Relaxed structures from a DFT study of N on O's site next to N on O's site in Al2O3 (R-3c)

They can include metastable forms, forms that only their symmetry keeps from distorting, and reference structures, such as a clean host or a free molecule. Many lattices were held, and may come from another functional. Learned potentials proposed many of the starting structures, and made any amorphous part.

A supercell with the defect (76 Al, 2 N and 112 O atoms, charge +1, net moment 1 μB), relaxed in HSE06:
190
Lattice="4.7596 10.9917 -4.3321 7.1393 -9.6178 -4.3321 -11.8989 -1.374 -4.3321" pbc="T T T"
Al 0.006 -0.015 -11.093
Al 0.024 -2.768 -10.607
Al -2.371 1.364 -10.586
Al 2.387 1.371 -10.588
O -0.91 -4.132 -9.761
O -3.089 -2.879 -9.786
O 1.665 -2.875 -9.751
O -0.702 -1.278 -9.785
O 1.475 -0.011 -9.753
O -0.714 1.258 -9.751
O -0.928 4.111 -9.752
O -3.11 -5.387 -9.749
O 4.041 -1.266 -9.749
O -3.287 -0.008 -9.728
O 6.221 0.004 -9.744
O 4.034 1.262 -9.732
O -3.124 2.813 -9.692
O 1.662 2.858 -9.742
O -3.117 5.363 -9.74
Al -2.345 -1.409 -8.966
Al -4.818 2.844 -8.975
Al -4.757 -5.493 -8.901
Al 0.005 -5.496 -8.903
Al 2.401 -1.392 -8.91
Al 7.14 -1.372 -8.91
Al 0.026 2.748 -8.922
Al 4.759 2.752 -8.89
Al -2.38 6.862 -8.907
Al 0.059 -0.02 -8.463
Al -4.761 -8.244 -8.41
Al -2.379 -4.143 -8.438
Al 2.383 -4.124 -8.415
Al -4.747 -0.098 -8.408
Al 4.768 0.008 -8.414
Al 9.52 -0.002 -8.438
Al -2.369 4.12 -8.432
Al 2.395 4.131 -8.419
Al -4.752 8.23 -8.426
O -3.821 -1.511 -7.674
O -3.839 -9.625 -7.583
O -6.417 -8.359 -7.567
O -1.667 -8.357 -7.569
O -4.033 -6.767 -7.57
O 0.716 -6.746 -7.556
O -6.222 -5.495 -7.578
O -1.459 -5.498 -7.577
O 3.309 -5.477 -7.552
O -4.028 -4.258 -7.585
O 0.734 -4.236 -7.581
O 5.5 -4.214 -7.578
O -1.624 -2.662 -7.615
O -6.423 -2.647 -7.584
O 3.12 -2.638 -7.584
O 7.876 -2.632 -7.593
O 0.946 -1.384 -7.592
O 5.69 -1.368 -7.582
O 10.455 -1.38 -7.606
O -1.568 -0.162 -7.633
O -6.411 -0.133 -7.567
O 3.119 -0.112 -7.578
O 7.878 -0.109 -7.581
O 0.738 1.488 -7.578
O 5.502 1.496 -7.556
O 10.247 1.481 -7.586
O -6.157 2.709 -7.587
O 8.063 2.748 -7.566
O -1.404 2.779 -7.6
O 3.312 2.754 -7.568
O -4.006 3.895 -7.571
O 0.748 4.023 -7.577
O 5.5 4.013 -7.551
O -6.39 5.585 -7.583
O -1.647 5.598 -7.585
O 3.109 5.619 -7.582
O -3.837 6.838 -7.588
O 0.921 6.884 -7.591
O -6.402 8.12 -7.599
O -1.654 8.128 -7.582
O -4.033 9.721 -7.578
N -3.922 1.023 -6.965
Al -4.776 -2.784 -6.75
Al 0.013 -2.751 -6.752
Al 9.529 -2.746 -6.75
Al -2.102 1.362 -6.824
Al -7.136 -6.865 -6.746
Al -2.383 -6.866 -6.731
Al 2.369 -6.848 -6.723
Al 4.765 -2.737 -6.738
Al -7.138 1.368 -6.721
Al 2.396 1.371 -6.737
Al 7.156 1.367 -6.731
Al -4.746 5.453 -6.729
Al 0.008 5.515 -6.741
Al 4.75 5.513 -6.745
Al -2.387 9.609 -6.727
Al -2.382 -1.428 -6.368
Al -4.757 -5.507 -6.26
Al -0.006 -5.492 -6.253
Al -7.161 -1.383 -6.256
Al 2.382 -1.369 -6.262
Al 7.145 -1.383 -6.266
Al 0.063 2.798 -6.252
Al -2.377 6.868 -6.264
Al 2.38 6.883 -6.262
Al 7.141 6.895 -6.279
Al 2.372 -9.605 -6.238
Al 4.763 -5.482 -6.231
Al -4.72 2.685 -6.16
Al 4.774 2.748 -6.236
Al -9.519 2.75 -6.25
N -3.512 0.203 -5.88
O 4.026 -9.72 -5.424
O 1.65 -8.123 -5.4
O 6.403 -8.133 -5.416
O -0.92 -6.865 -5.4
O 3.837 -6.866 -5.404
O -3.11 -5.607 -5.412
O 1.646 -5.602 -5.402
O 6.414 -5.603 -5.394
O -5.49 -4.022 -5.419
O -0.735 -4.001 -5.42
O 4.029 -4.002 -5.404
O -8.073 -2.762 -5.415
O -3.308 -2.733 -5.433
O 1.447 -2.735 -5.419
O 6.22 -2.746 -5.415
O -10.255 -1.488 -5.422
O -5.525 -1.504 -5.411
O -0.765 -1.469 -5.441
O 4.029 -1.485 -5.418
O -7.891 0.102 -5.411
O 1.646 0.117 -5.417
O 6.41 0.109 -5.42
O -10.445 1.372 -5.41
O -0.929 1.369 -5.424
O 3.845 1.376 -5.406
O 1.669 2.642 -5.405
O -7.89 2.651 -5.41
O -5.47 4.214 -5.405
O -0.708 4.242 -5.408
O 4.05 4.237 -5.399
O -3.295 5.493 -5.423
O 1.47 5.503 -5.416
O 6.2 5.542 -5.43
O -0.724 6.76 -5.422
O 4.026 6.765 -5.42
O 1.644 8.37 -5.431
O 6.403 8.36 -5.429
O 3.829 9.633 -5.44
O -5.785 1.409 -5.327
O 6.46 2.64 -5.34
O -3.058 2.679 -5.32
Al 4.757 -8.244 -4.567
Al -2.388 -4.112 -4.58
Al 2.369 -4.113 -4.579
Al -9.528 -0.011 -4.572
Al -0.009 -0.008 -4.579
Al 4.752 -0.008 -4.57
Al 2.393 4.13 -4.562
Al 4.756 8.25 -4.591
Al -4.882 0.013 -4.53
Al -2.357 4.175 -4.548
Al 2.381 -6.868 -4.081
Al 4.755 -2.751 -4.095
Al -4.769 -2.74 -4.105
Al -0.016 -2.746 -4.103
Al -7.181 1.397 -4.067
Al 2.378 1.376 -4.084
Al 0.018 5.504 -4.091
Al 4.753 5.496 -4.079
Al -2.379 1.508 -4.012
O 0.917 -4.112 -3.26
O 3.099 -2.856 -3.252
O -1.661 -2.846 -3.26
O 0.699 -1.25 -3.26
O -4.038 -1.231 -3.291
O -1.523 0.028 -3.321
O 3.29 -0.005 -3.251
O 0.711 1.267 -3.252
O 3.108 -5.386 -3.235
O -6.244 0.008 -3.219
O -4.039 1.277 -3.25
O -1.617 2.908 -3.203
O 3.115 2.859 -3.243
O 0.934 4.129 -3.243
O 3.118 5.382 -3.249
Al -2.395 -1.357 -2.428
Al 2.362 -1.37 -2.411
Al 0.022 2.763 -2.381
Al 0.001 0.012 -1.925
